Relaxed structures from a DFT study of cyclo[CH2CH2CH2CH2CH] adsorbed on Rh(211)

They can include metastable forms and reference structures, such as a clean host or a free molecule. Learned potentials proposed many of the starting structures, and made any amorphous part.

A slab (C5H9Rh72), relaxed in rev-vdW-DF2 with the first 36 atoms held:
86
Lattice="10.4379 0 0 -2.0876 10.227 0 0 0 25" pbc="T T F"
Rh 9.394 0.852 6
Rh 7.307 2.557 6
Rh 5.219 4.261 6
Rh 3.131 5.966 6
Rh 1.044 7.67 6
Rh -1.044 9.375 6
Rh 3.479 0 6.778
Rh 1.392 1.704 6.778
Rh -0.696 3.409 6.778
Rh 7.654 5.114 6.778
Rh 5.567 6.818 6.778
Rh 3.479 8.523 6.778
Rh 5.915 0.852 7.556
Rh 3.827 2.557 7.556
Rh 1.74 4.261 7.556
Rh -0.348 5.966 7.556
Rh 8.002 7.67 7.556
Rh 5.915 9.375 7.556
Rh 0 0 8.334
Rh 8.35 1.704 8.334
Rh 6.263 3.409 8.334
Rh 4.175 5.114 8.334
Rh 2.088 6.818 8.334
Rh 0 8.523 8.334
Rh 2.436 0.852 9.112
Rh 0.348 2.557 9.112
Rh 8.698 4.261 9.112
Rh 6.611 5.966 9.112
Rh 4.523 7.67 9.112
Rh 2.436 9.375 9.112
Rh 6.959 0 9.89
Rh 4.871 1.704 9.89
Rh 2.783 3.409 9.89
Rh 0.696 5.114 9.89
Rh -1.392 6.818 9.89
Rh 6.959 8.523 9.89
Rh 9.386 0.835 10.654
Rh 7.294 2.542 10.654
Rh 5.204 4.246 10.652
Rh 3.119 5.951 10.657
Rh 1.033 7.656 10.656
Rh -1.054 9.359 10.654
Rh 1.379 1.678 11.396
Rh 9.729 3.387 11.392
Rh 7.636 5.092 11.392
Rh 5.544 6.799 11.397
Rh 3.461 8.498 11.401
Rh 1.376 10.202 11.396
Rh 5.931 0.835 12.2
Rh 3.846 2.537 12.203
Rh 1.746 4.255 12.181
Rh -0.345 5.963 12.175
Rh 7.994 7.675 12.177
Rh 5.903 9.386 12.198
Rh 10.432 0.001 13.04
Rh 8.359 1.713 13.011
Rh 6.272 3.415 13.016
Rh 4.176 5.107 13.037
Rh 2.086 6.816 13.047
Rh -0.003 8.519 13.042
Rh 2.413 0.835 13.693
Rh 0.341 2.55 13.694
Rh 8.697 4.256 13.69
Rh 6.604 5.951 13.692
Rh 4.516 7.643 13.694
Rh 2.406 9.356 13.687
Rh 2.743 3.361 14.412
Rh 0.661 5.069 14.416
Rh 9.012 6.775 14.41
Rh 6.941 8.455 14.409
Rh 6.932 0.002 14.507
Rh 4.822 1.709 14.454
H 7.411 3.085 15.832
C 6.271 1.222 16.149
H 5.078 9.335 16.064
H 9.087 1.335 16.223
H 5.162 1.429 16.356
C 7.206 2.337 16.617
C 4.627 10.167 16.819
C 8.46 1.594 17.096
H 3.817 9.58 17.273
H 6.727 2.876 17.457
C 7.895 0.317 17.731
H 9.075 2.186 17.788
H 6.547 9.736 17.829
H 7.494 0.536 18.736

A slab (C5H9Rh72), relaxed in rev-vdW-DF2 with the first 36 atoms held:
86
Lattice="10.4379 0 0 -2.0876 10.227 0 0 0 25" pbc="T T F"
Rh 9.394 0.852 6
Rh 7.307 2.557 6
Rh 5.219 4.261 6
Rh 3.131 5.966 6
Rh 1.044 7.67 6
Rh -1.044 9.375 6
Rh 3.479 0 6.778
Rh 1.392 1.704 6.778
Rh -0.696 3.409 6.778
Rh 7.654 5.114 6.778
Rh 5.567 6.818 6.778
Rh 3.479 8.523 6.778
Rh 5.915 0.852 7.556
Rh 3.827 2.557 7.556
Rh 1.74 4.261 7.556
Rh -0.348 5.966 7.556
Rh 8.002 7.67 7.556
Rh 5.915 9.375 7.556
Rh 0 0 8.334
Rh 8.35 1.704 8.334
Rh 6.263 3.409 8.334
Rh 4.175 5.114 8.334
Rh 2.088 6.818 8.334
Rh 0 8.523 8.334
Rh 2.436 0.852 9.112
Rh 0.348 2.557 9.112
Rh 8.698 4.261 9.112
Rh 6.611 5.966 9.112
Rh 4.523 7.67 9.112
Rh 2.436 9.375 9.112
Rh 6.959 0 9.89
Rh 4.871 1.704 9.89
Rh 2.783 3.409 9.89
Rh 0.696 5.114 9.89
Rh -1.392 6.818 9.89
Rh 6.959 8.523 9.89
Rh 9.385 0.835 10.652
Rh 7.298 2.542 10.654
Rh 5.206 4.25 10.654
Rh 3.117 5.953 10.653
Rh 1.032 7.657 10.658
Rh -1.054 9.361 10.658
Rh 1.372 1.68 11.396
Rh 9.726 3.386 11.396
Rh 7.633 5.087 11.399
Rh 5.548 6.798 11.396
Rh 3.459 8.499 11.396
Rh 1.375 10.206 11.397
Rh 5.921 0.853 12.176
Rh 3.826 2.563 12.176
Rh 1.744 4.251 12.189
Rh -0.351 5.963 12.178
Rh 8 7.667 12.178
Rh 5.904 9.377 12.189
Rh 0 -0.001 13.044
Rh 8.356 1.704 13.025
Rh 6.247 3.389 13.032
Rh 4.174 5.119 13.025
Rh 2.087 6.818 13.044
Rh -0.003 8.519 13.042
Rh 2.422 0.843 13.694
Rh 0.341 2.548 13.696
Rh 8.688 4.247 13.698
Rh 6.599 5.952 13.698
Rh 4.516 7.661 13.696
Rh 2.429 9.359 13.694
Rh 2.757 3.393 14.429
Rh 0.652 5.076 14.414
Rh 9.009 6.772 14.416
Rh 6.931 8.472 14.414
Rh 4.861 10.198 14.429
Rh 4.813 1.633 14.458
H 7.739 3.39 15.849
H 5.955 4.841 15.842
H 7.164 1.127 16.289
H 3.851 3.835 16.297
C 5.114 2 16.464
C 7.167 3.286 16.796
C 5.968 4.267 16.793
H 4.458 1.198 16.852
C 6.569 1.871 16.891
C 4.701 3.401 16.893
H 7.876 3.484 17.612
H 6.022 5.007 17.604
H 6.614 1.482 17.926
H 4.316 3.366 17.931

A slab (C5H9Rh72), relaxed in rev-vdW-DF2 with the first 36 atoms held:
86
Lattice="10.4379 0 0 -2.0876 10.227 0 0 0 25" pbc="T T F"
Rh 9.394 0.852 6
Rh 7.307 2.557 6
Rh 5.219 4.261 6
Rh 3.131 5.966 6
Rh 1.044 7.67 6
Rh -1.044 9.375 6
Rh 3.479 0 6.778
Rh 1.392 1.704 6.778
Rh -0.696 3.409 6.778
Rh 7.654 5.114 6.778
Rh 5.567 6.818 6.778
Rh 3.479 8.523 6.778
Rh 5.915 0.852 7.556
Rh 3.827 2.557 7.556
Rh 1.74 4.261 7.556
Rh -0.348 5.966 7.556
Rh 8.002 7.67 7.556
Rh 5.915 9.375 7.556
Rh 0 0 8.334
Rh 8.35 1.704 8.334
Rh 6.263 3.409 8.334
Rh 4.175 5.114 8.334
Rh 2.088 6.818 8.334
Rh 0 8.523 8.334
Rh 2.436 0.852 9.112
Rh 0.348 2.557 9.112
Rh 8.698 4.261 9.112
Rh 6.611 5.966 9.112
Rh 4.523 7.67 9.112
Rh 2.436 9.375 9.112
Rh 6.959 0 9.89
Rh 4.871 1.704 9.89
Rh 2.783 3.409 9.89
Rh 0.696 5.114 9.89
Rh -1.392 6.818 9.89
Rh 6.959 8.523 9.89
Rh 9.383 0.838 10.657
Rh 7.297 2.542 10.653
Rh 5.209 4.245 10.654
Rh 3.116 5.95 10.656
Rh 1.029 7.656 10.653
Rh -1.056 9.361 10.656
Rh 1.373 1.68 11.399
Rh 9.729 3.385 11.398
Rh 7.639 5.088 11.395
Rh 5.55 6.796 11.393
Rh 3.46 8.501 11.393
Rh 1.369 10.208 11.397
Rh 5.907 0.857 12.174
Rh 3.816 2.566 12.19
Rh 1.757 4.242 12.224
Rh -0.332 5.951 12.193
Rh 8.005 7.667 12.176
Rh 5.916 9.372 12.173
Rh 8.344 1.7 13.042
Rh 6.259 3.41 13.039
Rh 4.187 5.126 13.017
Rh 2.095 6.824 13.023
Rh 0.001 8.518 13.038
Rh 8.349 10.224 13.049
Rh 2.426 0.834 13.697
Rh 0.322 2.528 13.688
Rh 8.675 4.247 13.689
Rh 6.6 5.961 13.692
Rh 4.519 7.665 13.691
Rh 2.425 9.358 13.691
Rh 4.858 1.629 14.409
Rh 0.632 5.105 14.448
Rh 8.994 6.779 14.406
Rh 6.922 8.481 14.414
Rh 4.834 10.18 14.409
Rh 2.764 3.433 14.511
H 3.593 2.703 15.942
C 2.304 4.618 16.245
H 2.752 5.616 16.186
H 0.021 4.759 16.317
H 0.562 2.398 16.548
C 3.177 3.522 16.779
C 0.946 4.495 16.929
H 4.157 3.867 17.136
C 0.88 3.034 17.395
H 2.555 1.635 17.757
C 2.332 2.712 17.774
H 0.898 5.212 17.769
H 0.17 2.877 18.218
H 2.553 3.085 18.789

A slab (C5H9Rh72), relaxed in rev-vdW-DF2 with the first 36 atoms held:
86
Lattice="10.4379 0 0 -2.0876 10.227 0 0 0 25" pbc="T T F"
Rh 9.394 0.852 6
Rh 7.307 2.557 6
Rh 5.219 4.261 6
Rh 3.131 5.966 6
Rh 1.044 7.67 6
Rh -1.044 9.375 6
Rh 3.479 0 6.778
Rh 1.392 1.704 6.778
Rh -0.696 3.409 6.778
Rh 7.654 5.114 6.778
Rh 5.567 6.818 6.778
Rh 3.479 8.523 6.778
Rh 5.915 0.852 7.556
Rh 3.827 2.557 7.556
Rh 1.74 4.261 7.556
Rh -0.348 5.966 7.556
Rh 8.002 7.67 7.556
Rh 5.915 9.375 7.556
Rh 0 0 8.334
Rh 8.35 1.704 8.334
Rh 6.263 3.409 8.334
Rh 4.175 5.114 8.334
Rh 2.088 6.818 8.334
Rh 0 8.523 8.334
Rh 2.436 0.852 9.112
Rh 0.348 2.557 9.112
Rh 8.698 4.261 9.112
Rh 6.611 5.966 9.112
Rh 4.523 7.67 9.112
Rh 2.436 9.375 9.112
Rh 6.959 0 9.89
Rh 4.871 1.704 9.89
Rh 2.783 3.409 9.89
Rh 0.696 5.114 9.89
Rh -1.392 6.818 9.89
Rh 6.959 8.523 9.89
Rh 9.381 0.838 10.658
Rh 7.294 2.543 10.657
Rh 5.207 4.246 10.656
Rh 3.123 5.952 10.653
Rh 1.032 7.66 10.652
Rh -1.06 9.362 10.656
Rh 1.369 1.683 11.398
Rh 9.723 3.386 11.397
Rh 7.633 5.091 11.395
Rh 5.552 6.794 11.396
Rh 3.461 8.497 11.397
Rh 1.372 10.209 11.395
Rh 5.913 0.851 12.177
Rh 3.816 2.561 12.182
Rh 1.745 4.267 12.175
Rh -0.344 5.963 12.177
Rh 8.016 7.653 12.212
Rh 5.92 9.368 12.183
Rh -0.001 0 13.042
Rh 8.347 1.701 13.043
Rh 6.256 3.406 13.045
Rh 4.172 5.114 13.042
Rh 2.087 6.811 13.028
Rh 0.006 8.535 13.021
Rh 2.426 0.848 13.697
Rh 0.338 2.556 13.699
Rh 8.667 4.233 13.685
Rh 6.59 5.953 13.695
Rh 4.513 7.662 13.696
Rh 2.427 9.37 13.694
Rh 4.832 1.662 14.415
Rh 2.746 3.376 14.42
Rh 0.615 5.103 14.445
Rh 9.019 6.798 14.448
Rh 6.913 8.479 14.419
Rh 4.831 10.185 14.416
H 1.445 7.848 15.881
C 0.094 6.125 16.194
H -0.975 6.578 16.272
H 3.086 6.189 16.426
C 1.137 7.138 16.667
H -0.27 4.047 16.91
H 2.145 4.114 16.861
C 0.186 4.994 17.236
C 2.304 6.28 17.198
C 1.698 4.885 17.523
H 0.693 7.74 17.484
H -0.357 5.312 18.148
H 2.77 6.743 18.079
H 1.895 4.566 18.556

A slab (C5H9Rh72), relaxed in rev-vdW-DF2 with the first 36 atoms held:
86
Lattice="10.4379 0 0 -2.0876 10.227 0 0 0 25" pbc="T T F"
Rh 9.394 0.852 6
Rh 7.307 2.557 6
Rh 5.219 4.261 6
Rh 3.131 5.966 6
Rh 1.044 7.67 6
Rh -1.044 9.375 6
Rh 3.479 0 6.778
Rh 1.392 1.704 6.778
Rh -0.696 3.409 6.778
Rh 7.654 5.114 6.778
Rh 5.567 6.818 6.778
Rh 3.479 8.523 6.778
Rh 5.915 0.852 7.556
Rh 3.827 2.557 7.556
Rh 1.74 4.261 7.556
Rh -0.348 5.966 7.556
Rh 8.002 7.67 7.556
Rh 5.915 9.375 7.556
Rh 0 0 8.334
Rh 8.35 1.704 8.334
Rh 6.263 3.409 8.334
Rh 4.175 5.114 8.334
Rh 2.088 6.818 8.334
Rh 0 8.523 8.334
Rh 2.436 0.852 9.112
Rh 0.348 2.557 9.112
Rh 8.698 4.261 9.112
Rh 6.611 5.966 9.112
Rh 4.523 7.67 9.112
Rh 2.436 9.375 9.112
Rh 6.959 0 9.89
Rh 4.871 1.704 9.89
Rh 2.783 3.409 9.89
Rh 0.696 5.114 9.89
Rh -1.392 6.818 9.89
Rh 6.959 8.523 9.89
Rh 9.383 0.839 10.658
Rh 7.296 2.543 10.658
Rh 5.21 4.244 10.652
Rh 3.123 5.951 10.654
Rh 1.031 7.659 10.655
Rh -1.059 9.362 10.653
Rh 1.372 1.681 11.396
Rh 9.725 3.388 11.397
Rh 7.635 5.089 11.396
Rh 5.551 6.795 11.396
Rh 3.458 8.496 11.399
Rh 1.373 10.207 11.396
Rh 5.913 0.849 12.178
Rh 3.817 2.559 12.188
Rh 1.746 4.262 12.176
Rh -0.348 5.972 12.177
Rh 8.007 7.66 12.189
Rh 5.912 9.372 12.178
Rh -0.001 0 13.044
Rh 8.348 1.701 13.042
Rh 6.263 3.408 13.044
Rh 4.181 5.113 13.024
Rh 2.071 6.798 13.031
Rh -0.001 8.528 13.025
Rh 2.429 0.844 13.696
Rh 0.342 2.541 13.694
Rh 8.685 4.252 13.695
Rh 6.604 5.957 13.696
Rh 4.513 7.656 13.699
Rh 2.423 9.362 13.698
Rh 4.844 1.654 14.414
Rh 2.774 3.38 14.428
Rh 9.02 6.802 14.429
Rh 6.915 8.485 14.414
Rh 4.834 10.181 14.416
Rh 0.639 5.042 14.458
H 3.562 6.817 15.839
H 1.769 8.257 15.843
H 3.007 4.551 16.283
H -0.327 7.234 16.302
C 0.951 5.408 16.463
C 2.995 6.709 16.789
C 1.789 7.681 16.793
H 0.302 4.6 16.851
C 2.408 5.29 16.886
C 0.528 6.805 16.895
H 3.708 6.912 17.601
H 1.84 8.419 17.605
H 2.458 4.901 17.922
H 0.147 6.766 17.934
